Relaxed surfaces of Se2Bi3Te (P-3m1)

Miller indices refer to the conventional cell with roughly a = 4.3 Å, c = 24.5 Å. A slab's termination, or an adsorbate's site, needn't be the most stable one. Unless it was free, the lattice is the bulk crystal's, which may come from another functional.

A (0001) slab (6 Bi, 4 Se and 2 Te atoms), relaxed in r2SCAN:
12
Lattice="4.2872 0 0 -2.1436 3.7128 0 0 0 36.379" pbc="T T F"
Se 0 2.475 7.258
Bi 0 0 8.721
Se 2.144 1.238 10.622
Bi 0 2.475 12.477
Te 0 0 14.262
Bi 2.144 1.238 17.33
Bi 0 2.475 19.049
Te 0 0 22.117
Bi 2.144 1.238 23.902
Se 0 2.475 25.757
Bi 0 0 27.658
Se 2.144 1.238 29.121
